Relaxed surfaces of CuBHg2Se4 (I-42m)

Miller indices refer to the conventional cell with roughly a = 5.6 Å, c = 11.6 Å. A slab's termination, or an adsorbate's site, needn't be the most stable one. Unless it was free, the lattice is the bulk crystal's, which may come from another functional.

A (001) slab (3 B, 3 Cu, 6 Hg and 12 Se atoms), relaxed in r2SCAN:
24
Lattice="5.5942 0 0 0 5.5942 0 0 0 31.525" pbc="T T F"
Hg 0 2.797 8.205
Se 3.706 1.355 8.723
Se 1.888 4.239 8.723
Cu 0 0 9.815
B 2.797 2.797 9.98
Se 1.49 1.601 11.1
Se 4.104 3.994 11.1
Hg 2.797 0 12.77
Hg 0 2.797 12.955
Se 4.324 1.218 14.629
Se 1.271 4.376 14.629
B 0 0 15.763
Cu 2.797 2.797 15.763
Se 1.271 1.218 16.896
Se 4.324 4.376 16.896
Hg 0 2.797 18.57
Hg 2.797 0 18.755
Se 4.104 1.601 20.425
Se 1.49 3.994 20.425
B 2.797 2.797 21.545
Cu 0 0 21.71
Se 1.888 1.355 22.802
Se 3.706 4.239 22.802
Hg 0 2.797 23.32

A (110) slab (6 B, 6 Cu, 12 Hg and 24 Se atoms), relaxed in r2SCAN:
48
Lattice="7.9114 0 0 0 11.59 0 0 0 26.007" pbc="T T F"
Se 7.064 4.741 7.238
Se 4.803 10.536 7.238
Hg 0.724 2.908 7.63
Hg 3.232 8.703 7.63
Se 2.101 1.156 8.653
Se 1.855 6.951 8.653
Se 5.917 1.317 8.904
Se 5.95 7.112 8.904
B 7.011 5.465 9.045
B 4.856 11.26 9.045
Cu 0.087 0.391 9.582
Cu 3.869 6.186 9.582
Hg 1.647 2.689 10.791
Se 7.748 4.754 10.754
Hg 2.308 8.484 10.791
Se 4.119 10.549 10.754
Hg 5.746 2.834 11.058
Hg 6.121 8.629 11.058
Se 3.735 4.541 11.273
Se 0.221 10.336 11.273
Cu 4.102 0.137 13.004
Se 1.854 1.147 13.004
Se 6.327 1.08 13.004
B 3.79 5.679 13.004
Cu 7.765 5.932 13.004
Se 2.101 6.942 13.004
Se 5.54 6.875 13.004
B 0.166 11.474 13.004
Se 3.735 4.541 14.734
Se 0.221 10.336 14.734
Hg 5.746 2.834 14.949
Hg 6.121 8.629 14.949
Hg 1.647 2.689 15.216
Hg 2.308 8.484 15.216
Se 7.748 4.754 15.253
Se 4.119 10.549 15.253
Cu 0.087 0.391 16.425
Cu 3.869 6.186 16.425
B 7.011 5.465 16.962
B 4.856 11.26 16.962
Se 5.917 1.317 17.103
Se 5.95 7.112 17.103
Se 2.101 1.156 17.354
Se 1.855 6.951 17.354
Hg 0.724 2.908 18.378
Hg 3.232 8.703 18.378
Se 7.064 4.741 18.769
Se 4.803 10.536 18.769

A (110) slab (10 B, 10 Cu, 20 Hg and 40 Se atoms), relaxed in r2SCAN:
80
Lattice="7.9114 0 0 0 11.59 0 0 0 33.9184" pbc="T T F"
Se 7.075 4.74 7.204
Se 4.792 10.535 7.204
Hg 0.729 2.895 7.587
Hg 3.227 8.69 7.587
Se 2.107 1.146 8.619
Se 1.849 6.941 8.619
Se 5.972 1.271 8.898
Se 5.895 7.066 8.898
B 7.006 5.448 9.014
B 4.861 11.243 9.014
Cu 0.135 0.337 9.616
Cu 3.821 6.132 9.616
Hg 1.515 2.675 10.736
Se 7.727 4.759 10.737
Hg 2.44 8.47 10.736
Se 4.14 10.554 10.737
Hg 5.66 2.846 10.98
Hg 6.207 8.641 10.98
Se 3.704 4.536 11.354
Se 0.251 10.331 11.354
Se 1.798 1.155 12.939
Se 2.157 6.95 12.939
Se 6.23 1.118 12.985
B 3.887 5.747 13.044
Se 5.637 6.913 12.985
B 0.068 11.542 13.044
Cu 4.02 0.092 13.068
Cu 7.847 5.887 13.068
Se 3.958 4.669 14.813
Se 7.909 10.464 14.813
Hg 5.963 2.893 14.938
Hg 5.904 8.688 14.938
Hg 2.013 2.885 14.951
Hg 1.943 8.68 14.951
Se 0.021 4.668 15.199
Se 3.934 10.463 15.199
B 3.938 0.01 16.959
Cu 7.87 0.032 16.959
Se 2.173 1.143 16.959
Se 5.683 1.164 16.959
B 0.018 5.805 16.959
Cu 3.997 5.827 16.959
Se 1.782 6.938 16.959
Se 6.184 6.959 16.959
Se 0.021 4.668 18.719
Se 3.934 10.463 18.719
Hg 2.013 2.885 18.967
Hg 5.963 2.893 18.981
Hg 1.943 8.68 18.967
Hg 5.904 8.688 18.981
Se 3.958 4.669 19.106
Se 7.909 10.464 19.106
Cu 4.02 0.092 20.851
Se 6.23 1.118 20.934
B 3.887 5.747 20.874
Cu 7.847 5.887 20.851
Se 5.637 6.913 20.934
B 0.068 11.542 20.874
Se 1.798 1.155 20.979
Se 2.157 6.95 20.979
Se 3.704 4.536 22.565
Se 0.251 10.331 22.565
Hg 5.66 2.846 22.938
Hg 6.207 8.641 22.938
Hg 1.515 2.675 23.182
Se 7.727 4.759 23.181
Hg 2.44 8.47 23.182
Se 4.14 10.554 23.181
Cu 0.135 0.337 24.302
Cu 3.821 6.132 24.302
B 7.006 5.448 24.904
B 4.861 11.243 24.904
Se 5.972 1.271 25.02
Se 5.895 7.066 25.02
Se 2.107 1.146 25.299
Se 1.849 6.941 25.299
Hg 0.729 2.895 26.331
Hg 3.227 8.69 26.331
Se 7.075 4.74 26.714
Se 4.792 10.535 26.714

A (110) slab (3 B, 3 Cu, 6 Hg and 12 Se atoms), relaxed in r2SCAN with the first 8 atoms held:
24
Lattice="7.0164 0 0 -2.5561 6.5342 0 0 0 24.2475" pbc="T T F"
B 0 0 11.026
Se 0.058 2.091 11.026
Cu 2.23 3.267 11.026
Se 2.534 5.719 11.026
Se -1.622 5.896 12.785
Hg 3.508 0 13.004
Hg -1.278 3.267 13.004
Se 3.165 2.629 13.222
Se 0.337 2.506 6.849
Se 2.249 5.307 6.849
B 1.951 3.458 7.546
Cu 6.671 0.236 7.572
Se 3.175 2.622 8.877
Hg -1.211 3.208 8.899
Hg 1.032 6.493 8.899
Se -1.569 5.86 9.327
Se 0.308 2.407 15.002
B 2.24 3.26 15.009
Se 2.331 5.371 15.002
Cu -2.391 6.422 15.097
Hg -1.418 3.648 16.451
Hg 0.546 6.526 16.451
Se 3.138 2.648 16.726
Se -1.75 5.984 17.384

A (101) slab (6 B, 6 Cu, 12 Hg and 24 Se atoms), relaxed in r2SCAN:
48
Lattice="5.5942 0 0 0 12.8695 0 0 0 29.254" pbc="T T F"
Se 0.674 4.736 7.692
Se 3.823 11.052 7.851
Cu 0.065 12.343 8.153
Hg 2.661 3.684 8.629
Se 1.96 0.506 8.842
Hg 5.415 9.172 8.794
Se 4.331 6.826 8.884
B 5.586 5.307 9.532
B 2.889 11.665 9.596
Se 4.424 3.689 10.374
Se 1.633 10.165 10.362
Hg 0.103 1.318 10.513
Hg 2.911 7.857 10.86
Se 1.301 5.737 11.119
Se 4.134 12.142 11.219
Cu 2.777 3.977 12.181
Cu 0.023 10.464 12.237
Se 1.172 2.308 12.909
Se 4.088 8.747 13.071
Hg 2.785 0.262 13.288
Hg 0.031 6.553 13.296
Se 4.344 4.355 14.047
Se 1.605 10.829 14.057
B 0.01 2.774 14.592
B 2.807 9.235 14.662
Se 4.403 1.18 15.197
Se 1.547 7.654 15.207
Hg 2.828 5.456 15.958
Hg 5.582 11.747 15.966
Se 1.291 3.263 16.183
Se 3.969 9.701 16.345
Cu 2.82 1.545 17.017
Cu 5.574 8.032 17.073
Se 1.337 12.736 18.035
Se 4.098 6.272 18.135
Hg 0.114 4.152 18.394
Hg 2.9 10.691 18.741
Se 4.43 1.844 18.892
Se 1.627 8.32 18.88
B 0.092 0.344 19.658
B 2.789 6.702 19.722
Se 1.534 5.183 20.37
Se 4.757 11.503 20.412
Hg 2.618 2.837 20.46
Hg 5.458 8.325 20.625
Cu 2.862 12.535 21.101
Se 1.026 0.957 21.403
Se 3.471 7.273 21.562

A (211) slab (5 B, 5 Cu, 10 Hg and 20 Se atoms), relaxed in r2SCAN with the first 13 atoms held:
40
Lattice="7.0164 0 0 0.326 10.5694 0 0 0 26.0611" pbc="T T F"
B 0.326 9.089 11.35
Se 5.416 9.845 11.655
Hg 6.064 5.319 11.961
Se 3.491 5.829 12.402
Cu 4.786 1.549 12.572
Se 2.614 2.64 13.012
Hg 3.834 8.349 13.184
Se 1.26 9.022 13.22
B 2.556 4.579 13.795
Se 0.63 5.335 14.1
Hg 1.278 0.809 14.406
Se 5.721 1.319 14.848
Cu 0.326 7.609 15.018
Se 5.581 4.381 7.355
Se 4.596 1.324 7.677
Hg 0.933 3.874 7.846
Se 3.338 7.582 8.199
Cu 6.418 0.4 8.64
B 4.757 3.066 8.748
Hg 5.621 6.764 8.828
Hg 4.256 9.795 9.213
Se 2.908 3.869 9.329
Se 1.39 10.235 9.986
Cu 2.754 6.252 10.111
Se 0.451 7.135 10.535
Se 5.658 2.976 10.653
Hg 1.176 2.138 10.923
Se 3.671 4.425 15.526
Se 5.164 8.708 15.477
Hg 6.521 3.56 15.858
B 4.677 0.139 16.301
Se 2.698 0.629 16.631
Cu 2.351 2.966 16.875
Hg 4.296 6.598 16.948
Se 1.532 7.104 17.194
Hg 0.431 9.233 17.91
Se 5.476 0.449 18.133
B 0.288 5.832 18.127
Se 0.612 3.884 18.199
Se 5.773 6.555 19.079
